Relaxed crystal structures

AlTaO4 (I-4m2), relaxed in r2SCAN:
{"group": "I-4m2", "cell": {"a": 3.808, "c": 9.447}, "sites": [["Al", "2a", 0, 0, 0], ["Ta", "2c", 0, 0.5, 0.25], ["O", "4e", 0, 0, 0.2028], ["O", "4f", 0, 0.5, 0.0393]]}

PaHfO4 (P2/c), relaxed in r2SCAN:
{"group": "P2/a", "cell": {"a": 5.451, "b": 5.557, "c": 5.28, "beta": 95.74}, "sites": [["Pa", "2e", 0.25, 0.774, 0], ["Hf", "2f", 0.25, 0.3119, 0.5], ["O", "4g", 0.5013, 0.447, 0.2643], ["O", "4g", 0.0964, 0.0733, 0.2397]]}

LuPaO4 (C2/m), relaxed in SCAN:
{"group": "C2/m", "cell": {"a": 12.505, "b": 3.783, "c": 6.437, "beta": 99.54}, "sites": [["Lu", "4i", 0.3718, 0, 0.1215], ["Pa", "4i", 0.122, 0, 0.3675], ["O", "4i", 0.9357, 0, 0.319], ["O", "4i", 0.1859, 0, 0.0715], ["O", "4i", 0.5599, 0, 0.1925], ["O", "4i", 0.3115, 0, 0.4481]]}
